Relaxed crystal structures

Ni2HfTe3 (P21/m), relaxed in r2SCAN+rVV10:
{"group": "P2_1/m", "cell": {"a": 7.467, "b": 3.867, "c": 10.274, "beta": 105.94}, "sites": [["Ni", "2e", 0.0408, 0.25, 0.4311], ["Ni", "2e", 0.5903, 0.25, 0.0886], ["Hf", "2e", 0.2021, 0.25, 0.6984], ["Te", "2e", 0.5819, 0.25, 0.8421], ["Te", "2e", 0.732, 0.25, 0.5067], ["Te", "2e", 0.9529, 0.25, 0.1651]]}

MnNiSb (F-43m), relaxed in r2SCAN+rVV10:
{"group": "F-43m", "cell": {"a": 5.865}, "sites": [["Mn", "4a", 0, 0, 0], ["Sb", "4b", 0.5, 0.5, 0.5], ["Ni", "4c", 0.25, 0.25, 0.25]]}

MnNiSi (Pnma), relaxed in r2SCAN+rVV10:
{"group": "Pnma", "cell": {"a": 5.908, "b": 3.523, "c": 6.835}, "sites": [["Mn", "4c", 0.0293, 0.25, 0.6716], ["Ni", "4c", 0.1413, 0.25, 0.0601], ["Si", "4c", 0.7623, 0.25, 0.1291]]}

MnNiGe (Pnma), relaxed in r2SCAN+rVV10:
{"group": "Pnma", "cell": {"a": 6.068, "b": 3.655, "c": 7.029}, "sites": [["Mn", "4c", 0.0312, 0.25, 0.6781], ["Ni", "4c", 0.1421, 0.25, 0.06], ["Ge", "4c", 0.7585, 0.25, 0.1264]]}

Mn2NiSn (F-43m), relaxed in r2SCAN+rVV10:
{"group": "F-43m", "cell": {"a": 6.161}, "sites": [["Mn", "4a", 0, 0, 0], ["Sn", "4b", 0.5, 0.5, 0.5], ["Ni", "4c", 0.25, 0.25, 0.25], ["Mn", "4d", 0.75, 0.75, 0.75]]}

MnNiRuGa (F-43m), relaxed in r2SCAN+rVV10:
{"group": "F-43m", "cell": {"a": 5.869}, "sites": [["Mn", "4a", 0, 0, 0], ["Ga", "4b", 0.5, 0.5, 0.5], ["Ni", "4c", 0.25, 0.25, 0.25], ["Ru", "4d", 0.75, 0.75, 0.75]]}

VMnNi2Sb2 (P-4m2), relaxed in r2SCAN+rVV10:
{"group": "P-4m2", "cell": {"a": 4.134, "c": 5.875}, "sites": [["Mn", "1a", 0, 0, 0], ["V", "1c", 0.5, 0.5, 0.5], ["Sb", "1b", 0.5, 0.5, 0], ["Sb", "1d", 0, 0, 0.5], ["Ni", "2g", 0, 0.5, 0.2543]]}

MnNiSi (P-62m), relaxed in r2SCAN+rVV10:
{"group": "P-62m", "cell": {"a": 5.929, "c": 3.535}, "sites": [["Mn", "3g", 0.5813, 0, 0.5], ["Ni", "3f", 0.2496, 0, 0], ["Si", "2c", "1/3", "2/3", 0], ["Si", "1b", 0, 0, 0.5]]}

TiMn2Ni3Sb3 (Imm2), relaxed in r2SCAN+rVV10:
{"group": "Imm2", "cell": {"a": 4.167, "b": 12.536, "c": 5.878}, "sites": [["Ti", "2a", 0, 0, 0], ["Mn", "4d", 0, 0.3343, -0.0038], ["Sb", "2a", 0, 0, 0.5001], ["Sb", "4d", 0, 0.3304, 0.4951], ["Ni", "2b", 0, 0.5, 0.2583], ["Ni", "4d", 0, 0.1629, 0.2415]]}

NbMnNi2Sb2 (P-4m2), relaxed in r2SCAN+rVV10:
{"group": "P-4m2", "cell": {"a": 4.183, "c": 5.992}, "sites": [["Mn", "1a", 0, 0, 0], ["Nb", "1c", 0.5, 0.5, 0.5], ["Sb", "1b", 0.5, 0.5, 0], ["Sb", "1d", 0, 0, 0.5], ["Ni", "2g", 0, 0.5, 0.254]]}

MnNiSn (F-43m), relaxed in r2SCAN+rVV10:
{"group": "F-43m", "cell": {"a": 5.871}, "sites": [["Mn", "4a", 0, 0, 0], ["Sn", "4b", 0.5, 0.5, 0.5], ["Ni", "4c", 0.25, 0.25, 0.25]]}

VMnNi2Sb2 (R3m), relaxed in r2SCAN+rVV10:
{"group": "R3m", "cell": {"a": 4.12, "c": 20.506}, "sites": [["Mn", "3a", 0, 0, 0], ["V", "3a", 0, 0, 0.4999], ["Ni", "3a", 0, 0, 0.127], ["Ni", "3a", 0, 0, 0.6246], ["Sb", "3a", 0, 0, 0.2495], ["Sb", "3a", 0, 0, 0.7493]]}

NiMnO3 (R-3), relaxed in r2SCAN+rVV10:
{"group": "R-3", "cell": {"a": 4.869, "c": 13.463}, "sites": [["Ni", "6c", 0, 0, 0.3549], ["Mn", "6c", 0, 0, 0.1554], ["O", "18f", 0.3147, 0.0168, 0.2453]]}

VMnNi2Sb2 (I-42d), relaxed in r2SCAN+rVV10:
{"group": "I-42d", "cell": {"a": 5.858, "c": 11.712}, "sites": [["Mn", "4a", 0, 0, 0], ["V", "4b", 0, 0, 0.5], ["Sb", "8c", 0, 0, 0.2493], ["Ni", "8d", 0.2542, 0.25, 0.125]]}

VMnNi2Sb2 (P21/m), relaxed in r2SCAN+rVV10:
{"group": "P2_1/m", "cell": {"a": 6.51, "b": 4.118, "c": 7.24, "beta": 86.03}, "sites": [["Mn", "2e", -0.0125, 0.25, 0.7396], ["V", "2e", 0.5321, 0.25, 0.7974], ["Ni", "2e", 0.1661, 0.25, 0.0749], ["Ni", "2e", 0.6158, 0.25, 0.4397], ["Sb", "2e", 0.7573, 0.25, 0.1137], ["Sb", "2e", 0.2383, 0.25, 0.4144]]}
